Relaxed structures from a DFT study of these cases:
- the reaction C4H12NSi* + H2O → C4H13NOSi + H* at a full inhibitor layer of bis(dimethylamino)dimethylsilane (bound by SiMe2(NMe2)2 + H* → SiC4H12N* + C2H7N; 2.1 per nm²) on amorphous SiO2 with 4.1 OH per nm²
- H2O adsorbed on a full inhibitor layer of bis(dimethylamino)dimethylsilane (bound by SiMe2(NMe2)2 + H* → SiC4H12N* + C2H7N; 2.1 per nm²) on amorphous SiO2 with 4.1 OH per nm²

They can include metastable forms and reference structures, such as a clean host or a free molecule. Learned potentials proposed many of the starting structures, and made any amorphous part.

A slab (C12H47N3O61Si32), relaxed in r2SCAN+rVV10 with the first 34 atoms held:
155
Lattice="12.0481 0 0 -0.1842 12.0409 0 0 0 30" pbc="T T F"
H 6.495 8.504 6
H 1.397 2.37 6.221
H 5.891 4.253 6.189
H 11.44 11.547 6.235
O 0.269 11.591 6.618
O 0.771 2.226 6.933
O 8.161 3.645 7.092
H 10.633 4.226 7.212
Si 6.606 3.958 7.436
Si 6.571 8.685 7.449
Si 0.771 0.764 7.654
O 7.192 10.182 7.744
H 2.94 4.14 7.884
Si 9.444 3.98 8.027
O 5.941 2.668 8.148
O 7.549 7.546 8.092
O 5.076 8.57 8.086
O 2.237 0.405 8.21
O 6.488 5.182 8.481
O 9.145 0.083 8.704
O 11.695 0.874 8.784
O 9.067 5.368 8.81
O 3.884 10.753 8.875
O 9.703 2.679 8.951
Si 7.654 6.183 8.968
Si 7.948 10.878 9.001
Si 3.326 0.06 9.346
Si 10.2 1.178 9.301
Si 4.285 9.267 9.312
O 8.806 9.659 9.647
O 2.968 8.441 9.835
O 6.863 11.426 10.101
O 5.329 9.28 10.562
O 2.308 11.819 10.685
Si 3.001 4.296 9.334
O 2.989 5.892 9.472
O 4.47 1.165 9.66
Si 5.36 2.519 9.665
O 4.374 3.748 9.987
O 1.793 3.597 10.163
O 7.313 6.469 10.515
Si 2.844 7.025 10.582
O 6.531 2.63 10.793
O 10.342 1.098 10.905
Si 9.193 9.48 11.214
O 1.411 6.801 11.312
O 10.674 10.031 11.457
O 11.736 3.256 11.591
O 4.142 7.03 11.57
Si 1.302 3.314 11.686
O 9.017 7.972 11.742
Si 7.092 11.49 11.704
O 9.04 3.158 11.787
Si 10.452 2.347 11.95
Si 4.987 8.391 11.914
Si 7.597 2.439 12.002
Si 7.69 7.062 11.963
Si 2.011 0.299 12.133
O 7.939 0.862 12.051
O 8.161 10.354 12.108
O 1.993 1.933 12.227
O 0.31 11.861 12.335
O 6.417 7.935 12.524
O 1.701 4.579 12.656
O 5.839 11.308 12.709
Si 1.161 6.119 12.771
Si 11.438 10.618 12.751
O 3.999 9.242 12.865
O 8.027 5.899 13.005
O 0.328 9.388 13.22
O 2.744 11.608 13.255
O 10.74 1.777 13.429
H 5.038 5.73 13.437
O 11.702 6.128 13.375
O 7.052 2.779 13.492
O 1.926 7.173 13.765
O 10.359 11.2 13.839
Si 3.369 10.273 13.945
H 5.012 4.103 14.095
C 4.794 5.147 14.325
Si 1.138 8.511 14.315
H 7.881 10.21 14.292
Si 5.929 11.303 14.362
Si 10.249 0.651 14.469
O 9.352 4.241 14.538
H 3.719 5.25 14.482
Si 8.585 5.656 14.511
O 8.699 0.978 14.78
Si 7.34 1.874 14.837
O 6.152 0.777 14.893
Si 11.27 6.556 14.912
O 9.678 6.816 14.903
O 2.292 9.486 14.871
O 7.132 10.358 14.879
O 4.547 10.711 14.941
O 0.001 7.949 15.317
H 9.684 3.927 15.417
O 7.364 5.781 15.547
H 5.808 8.187 15.708
Si 5.742 5.75 15.793
O 11.047 0.752 15.873
O 11.75 5.446 15.977
H 1.559 1.046 16.073
H 10.316 9.576 16.064
O 7.33 2.723 16.194
H 3.923 3.509 16.218
C 5.282 7.462 16.336
H 4.213 7.66 16.256
H 6.633 3.44 16.437
H 2.678 11.931 16.384
H 2.571 6.015 16.558
H 10.377 2.399 16.74
C 1.926 0.299 16.778
H 9.014 10.501 16.825
H 8.924 2.912 16.878
O 9.86 3.194 16.937
C 10.06 10.196 16.923
N 0.764 11.275 16.942
N 5.596 4.501 17.032
Si 11.148 11.687 17.093
C 4.386 3.693 17.187
H 1.91 7.524 17.185
H 1.041 3.212 17.402
C 2.007 6.457 17.384
H 5.586 7.657 17.368
H 2.216 9.836 17.39
Si 0.359 5.599 17.493
H 4.647 2.723 17.623
H 9.631 5.614 17.623
H 2.166 0.807 17.727
H 3.65 4.172 17.841
H 0.557 9.367 17.785
H 10.13 9.565 17.814
C 1.262 10.201 17.784
C 0.6 3.878 18.148
H 7.126 5.377 18.179
C 6.214 4.795 18.325
H 2.607 6.333 18.289
H 11.684 3.465 18.443
N 11.325 6.564 18.421
H 9.302 7.146 18.448
C 9.912 6.233 18.474
C 10.951 0.503 18.702
H 9.918 0.855 18.754
H 6.485 3.863 18.831
H 1.432 10.516 18.827
H 11.606 1.357 18.879
H 1.254 3.886 19.025
H 5.539 5.357 18.982
H 9.652 5.678 19.389
H 0.769 7.574 19.499
H 10.915 11.838 19.524
C 11.759 7.32 19.575
H 11.198 8.261 19.654
H 11.605 6.772 20.518

A slab (C12H47N3O61Si32), relaxed in r2SCAN+rVV10 with the first 34 atoms held:
155
Lattice="12.0481 0 0 -0.1842 12.0409 0 0 0 30" pbc="T T F"
H 6.495 8.504 6
H 1.397 2.37 6.221
H 5.891 4.253 6.189
H 11.44 11.547 6.235
O 0.269 11.591 6.618
O 0.771 2.226 6.933
O 8.161 3.645 7.092
H 10.633 4.226 7.212
Si 6.606 3.958 7.436
Si 6.571 8.685 7.449
Si 0.771 0.764 7.654
O 7.192 10.182 7.744
H 2.94 4.14 7.884
Si 9.444 3.98 8.027
O 5.941 2.668 8.148
O 7.549 7.546 8.092
O 5.076 8.57 8.086
O 2.237 0.405 8.21
O 6.488 5.182 8.481
O 9.145 0.083 8.704
O 11.695 0.874 8.784
O 9.067 5.368 8.81
O 3.884 10.753 8.875
O 9.703 2.679 8.951
Si 7.654 6.183 8.968
Si 7.948 10.878 9.001
Si 3.326 0.06 9.346
Si 10.2 1.178 9.301
Si 4.285 9.267 9.312
O 8.806 9.659 9.647
O 2.968 8.441 9.835
O 6.863 11.426 10.101
O 5.329 9.28 10.562
O 2.308 11.819 10.685
Si 3.007 4.298 9.334
O 3.002 5.894 9.471
O 4.47 1.164 9.659
Si 5.362 2.516 9.665
O 4.378 3.746 9.989
O 1.797 3.607 10.164
O 7.315 6.465 10.518
Si 2.847 7.025 10.581
O 6.532 2.619 10.795
O 10.342 1.098 10.904
Si 9.19 9.476 11.213
O 1.412 6.802 11.306
O 10.671 10.03 11.445
O 11.735 3.264 11.579
O 4.14 7.035 11.577
Si 1.301 3.322 11.684
O 9.017 7.969 11.745
Si 7.092 11.489 11.704
O 9.04 3.159 11.778
Si 10.454 2.352 11.942
Si 4.986 8.395 11.919
Si 7.602 2.435 12.002
Si 7.692 7.056 11.967
Si 2.007 0.306 12.13
O 7.943 0.856 12.063
O 8.153 10.345 12.107
O 1.991 1.939 12.222
O 0.306 11.869 12.325
O 6.417 7.93 12.526
O 1.696 4.585 12.659
Si 11.428 10.628 12.738
O 5.834 11.309 12.703
Si 1.161 6.127 12.767
O 3.998 9.242 12.879
O 8.037 5.894 13.012
O 0.326 9.402 13.208
O 2.739 11.615 13.254
O 10.744 1.786 13.418
O 11.702 6.147 13.369
O 7.068 2.78 13.494
H 5.039 5.74 13.457
O 1.926 7.188 13.758
O 10.344 11.209 13.815
Si 3.365 10.285 13.951
H 5.01 4.117 14.128
H 7.849 10.168 14.229
C 4.794 5.164 14.35
Si 1.133 8.523 14.301
Si 5.931 11.304 14.357
Si 10.276 0.663 14.471
O 9.367 4.227 14.549
H 3.718 5.269 14.504
Si 8.598 5.643 14.519
O 8.733 1.002 14.824
Si 7.36 1.881 14.843
O 6.182 0.771 14.893
Si 11.276 6.566 14.91
O 9.683 6.809 14.914
O 2.267 9.518 14.88
O 7.142 10.356 14.857
O 4.545 10.727 14.942
O -0.005 7.971 15.309
H 9.722 3.927 15.421
O 7.376 5.765 15.55
H 5.807 8.198 15.634
O 11.151 0.723 15.818
Si 5.756 5.769 15.808
O 11.78 5.462 15.966
O 7.297 2.737 16.194
H 3.878 3.594 16.293
C 5.347 7.496 16.336
H 6.6 3.454 16.427
H 4.278 7.7 16.366
H 10.612 9.607 16.395
H 2.629 6.002 16.478
H 9.084 10.482 16.5
H 8.802 3.093 16.923
H 1.214 11.085 16.941
C 10.047 10.325 16.994
O 9.734 3.356 17.065
N 5.602 4.534 17.057
H 1.979 7.528 17.071
C 4.385 3.748 17.245
Si 10.979 11.914 17.241
H 1.004 3.219 17.3
C 2.079 6.466 17.3
H 5.765 7.721 17.321
H 10.169 2.541 17.385
Si 0.428 5.624 17.47
H 8.453 0.524 17.577
H 4.643 2.764 17.652
C 0.705 11.668 17.713
H 1.416 0.58 17.807
H 3.687 4.229 17.937
H 9.78 5.436 18.027
H 9.835 9.857 17.959
C 0.647 3.885 18.091
H 7.198 5.356 18.155
H 2.694 6.374 18.199
C 6.274 4.803 18.329
H 9.446 7.161 18.289
N 10.354 0.844 18.437
H 11.745 3.497 18.455
N 11.474 6.597 18.46
C 8.906 0.696 18.554
C 10.06 6.31 18.617
H 0.806 11.128 18.657
H 6.534 3.859 18.82
H 1.36 3.858 18.919
H 8.466 1.612 18.964
H 5.638 5.38 19.012
H 11.383 8.627 19.015
H 0.937 7.893 19.128
H 8.444 11.902 19.213
C 11.922 7.705 19.271
H -0.014 1.286 19.623
C 10.961 1.138 19.725
H 9.81 6.101 19.668
H 10.534 2.059 20.138
H 11.753 7.513 20.34
H 10.788 0.336 20.459

A slab (C12H45N3O60Si32), relaxed in r2SCAN+rVV10 with the first 34 atoms held:
152
Lattice="12.0481 0 0 -0.1842 12.0409 0 0 0 30" pbc="T T F"
H 6.495 8.504 6
H 1.397 2.37 6.221
H 5.891 4.253 6.189
H 11.44 11.547 6.235
O 0.269 11.591 6.618
O 0.771 2.226 6.933
O 8.161 3.645 7.092
H 10.633 4.226 7.212
Si 6.606 3.958 7.436
Si 6.571 8.685 7.449
Si 0.771 0.764 7.654
O 7.192 10.182 7.744
H 2.94 4.14 7.884
Si 9.444 3.98 8.027
O 5.941 2.668 8.148
O 7.549 7.546 8.092
O 5.076 8.57 8.086
O 2.237 0.405 8.21
O 6.488 5.182 8.481
O 9.145 0.083 8.704
O 11.695 0.874 8.784
O 9.067 5.368 8.81
O 3.884 10.753 8.875
O 9.703 2.679 8.951
Si 7.654 6.183 8.968
Si 7.948 10.878 9.001
Si 3.326 0.06 9.346
Si 10.2 1.178 9.301
Si 4.285 9.267 9.312
O 8.806 9.659 9.647
O 2.968 8.441 9.835
O 6.863 11.426 10.101
O 5.329 9.28 10.562
O 2.308 11.819 10.685
Si 3.013 4.297 9.332
O 3.027 5.894 9.463
O 4.472 1.162 9.659
Si 5.364 2.514 9.665
O 4.378 3.741 9.991
O 1.797 3.615 10.164
O 7.311 6.46 10.519
Si 2.858 7.023 10.572
O 6.534 2.626 10.793
O 10.345 1.088 10.903
Si 9.181 9.473 11.217
O 1.414 6.803 11.274
O 10.668 10.008 11.456
O 11.727 3.26 11.564
O 4.135 7.038 11.586
Si 1.291 3.32 11.677
Si 7.091 11.499 11.706
O 9.047 3.162 11.767
O 9.004 7.965 11.752
Si 10.453 2.342 11.936
Si 4.978 8.401 11.922
O 7.956 0.864 12.04
Si 7.608 2.439 11.996
Si 7.673 7.059 11.967
Si 1.998 0.3 12.129
O 8.147 10.349 12.106
O 1.974 1.935 12.218
O 0.301 11.85 12.314
O 6.41 7.94 12.524
O 1.659 4.59 12.655
Si 1.141 6.137 12.729
Si 11.422 10.616 12.745
O 5.839 11.355 12.721
O 4.001 9.257 12.882
O 7.987 5.898 13.027
O 11.653 6.212 13.264
O 0.302 9.391 13.251
O 2.718 11.609 13.26
O 10.75 1.793 13.42
O 7.088 2.791 13.49
H 4.957 5.535 13.546
O 1.905 7.172 13.744
O 10.343 11.208 13.816
Si 3.363 10.289 13.961
Si 1.132 8.503 14.318
H 7.893 10.279 14.298
H 4.917 3.988 14.382
Si 5.929 11.346 14.379
Si 10.275 0.66 14.471
O 9.329 4.169 14.532
C 4.722 5.055 14.499
Si 8.56 5.606 14.514
H 3.651 5.192 14.671
O 8.721 0.97 14.773
Si 7.385 1.9 14.846
Si 11.262 6.548 14.829
O 6.192 0.808 14.939
O 9.66 6.752 14.918
O 2.274 9.494 14.883
O 7.127 10.38 14.873
O 4.536 10.762 14.944
H 10.168 4.123 15.009
H 5.878 8.148 15.101
O -0.003 7.904 15.322
O 7.35 5.564 15.57
O 11.75 5.301 15.726
O 11.123 0.742 15.828
Si 5.71 5.815 15.87
C 5.49 7.647 15.989
H 7.462 3.735 16.124
H 4.432 7.902 16.09
O 7.316 2.78 16.185
H 10.503 9.704 16.25
H 1.528 3.133 16.541
H 4.139 3.512 16.548
H 9.004 10.526 16.676
H 6.016 8.081 16.843
H 1.165 11.014 16.809
H 2.495 6.036 16.939
C 10.034 10.348 16.997
H -0.026 2.636 17.199
C 0.809 3.324 17.342
N 5.331 5.045 17.348
Si 0.262 5.087 17.299
Si 10.989 11.924 17.258
C 4.586 3.812 17.495
H 1.399 7.306 17.483
C 1.667 6.258 17.619
C 0.732 11.604 17.621
H 1.494 0.486 17.693
H 8.537 0.625 17.67
H 9.055 4.989 17.673
H 5.229 2.99 17.833
H 10.074 3.551 17.896
H 9.989 9.788 17.936
H 3.776 3.938 18.227
H 1.287 3.087 18.295
C 9.834 4.535 18.305
H 9.971 7.216 18.26
N 11.02 5.371 18.392
H 6.533 6.378 18.444
N 10.457 0.808 18.513
H 0.868 11.039 18.546
C 9.011 0.896 18.614
C 5.947 5.468 18.589
H 2.047 6.132 18.636
H 8.693 1.918 18.846
C 10.705 6.696 18.896
H 6.622 4.695 18.984
H 11.602 7.313 18.954
H 9.396 4.384 19.3
H 8.616 0.236 19.399
H 5.191 5.673 19.358
H 0.163 1.135 19.616
C 11.133 1.255 19.711
H 10.932 2.317 19.906
H 10.278 6.627 19.904
H 10.805 0.69 20.596

A slab (C8H34N2O60Si31), relaxed in r2SCAN+rVV10 with the first 34 atoms held:
135
Lattice="12.0481 0 0 -0.1842 12.0409 0 0 0 30" pbc="T T F"
H 6.495 8.504 6
H 1.397 2.37 6.221
H 5.891 4.253 6.189
H 11.44 11.547 6.235
O 0.269 11.591 6.618
O 0.771 2.226 6.933
O 8.161 3.645 7.092
H 10.633 4.226 7.212
Si 6.606 3.958 7.436
Si 6.571 8.685 7.449
Si 0.771 0.764 7.654
O 7.192 10.182 7.744
H 2.94 4.14 7.884
Si 9.444 3.98 8.027
O 5.941 2.668 8.148
O 7.549 7.546 8.092
O 5.076 8.57 8.086
O 2.237 0.405 8.21
O 6.488 5.182 8.481
O 9.145 0.083 8.704
O 11.695 0.874 8.784
O 9.067 5.368 8.81
O 3.884 10.753 8.875
O 9.703 2.679 8.951
Si 7.654 6.183 8.968
Si 7.948 10.878 9.001
Si 3.326 0.06 9.346
Si 10.2 1.178 9.301
Si 4.285 9.267 9.312
O 8.806 9.659 9.647
O 2.968 8.441 9.835
O 6.863 11.426 10.101
O 5.329 9.28 10.562
O 2.308 11.819 10.685
Si 3.02 4.298 9.325
O 3.052 5.895 9.439
O 4.47 1.161 9.656
Si 5.36 2.511 9.661
O 4.379 3.739 9.992
O 1.801 3.613 10.146
O 7.317 6.453 10.522
Si 2.865 7.015 10.555
O 6.529 2.614 10.784
O 10.338 1.092 10.902
O 1.41 6.779 11.222
Si 9.169 9.483 11.229
O 11.713 3.282 11.516
O 10.636 10.04 11.541
O 4.135 7.029 11.577
O 9.023 3.179 11.744
Si 1.28 3.321 11.654
O 8.999 7.971 11.748
Si 7.077 11.506 11.708
Si 10.436 2.375 11.897
Si 4.976 8.393 11.918
Si 7.592 2.443 11.993
Si 7.674 7.06 11.97
Si 1.986 0.286 12.13
O 7.95 0.869 12.056
O 8.125 10.352 12.112
O 1.938 1.924 12.201
O 0.3 11.818 12.36
O 6.405 7.934 12.522
O 1.653 4.586 12.632
Si 1.135 6.139 12.688
O 5.817 11.365 12.712
Si 11.386 10.629 12.843
O 3.999 9.247 12.879
O 7.997 5.917 13.045
O 11.651 6.235 13.213
O 2.711 11.592 13.261
O 10.729 1.862 13.392
O 0.183 9.377 13.413
O 7.049 2.807 13.474
H 4.826 5.518 13.722
O 1.911 7.189 13.675
O 10.352 11.3 13.924
Si 3.35 10.264 13.963
H 7.922 10.365 14.346
Si 1.111 8.447 14.365
Si 5.911 11.353 14.371
Si 10.26 0.778 14.492
Si 8.557 5.586 14.53
H 4.792 4.015 14.641
O 9.236 4.104 14.571
H 10.195 4.08 14.703
C 4.636 5.093 14.711
O 8.71 1.055 14.813
Si 7.336 1.936 14.845
Si 11.311 6.4 14.828
O 6.167 0.819 14.919
H 3.583 5.276 14.94
O 2.265 9.462 14.884
O 7.117 10.405 14.871
O 4.524 10.756 14.939
H 1.553 2.881 14.992
O 9.714 6.66 14.955
H 2.034 1.184 15.15
H 5.904 8.18 15.074
O 0.082 7.713 15.395
O 11.792 5.02 15.467
O 7.346 5.574 15.582
C 1.734 2.075 15.707
O 11.115 1.007 15.832
Si 5.74 5.891 15.969
C 5.565 7.729 16.007
H 7.393 3.761 16.129
O 7.189 2.816 16.181
H 11.674 4.334 16.242
H 4.519 8.006 16.16
H 2.59 2.353 16.325
Si 0.24 1.704 16.729
H 6.149 8.191 16.805
H 4.016 3.828 16.926
H 9.601 2.704 17.143
N 11.637 3.245 17.334
N 5.474 5.203 17.513
H 0.79 11.641 17.748
C 10.258 3.214 17.846
C 4.65 4.047 17.784
H 1.501 3.941 17.901
H 5.251 3.151 17.991
H 9.892 4.238 17.971
C 0.609 0.554 18.136
C 0.484 3.911 18.294
H 0.155 4.942 18.447
H 6.941 6.428 18.384
C 6.332 5.555 18.625
H 11.764 0.348 18.73
H 4.001 4.231 18.651
H 1.379 0.953 18.8
H 10.195 2.71 18.819
H 7.013 4.732 18.886
H 0.494 3.405 19.267
H 5.743 5.794 19.52
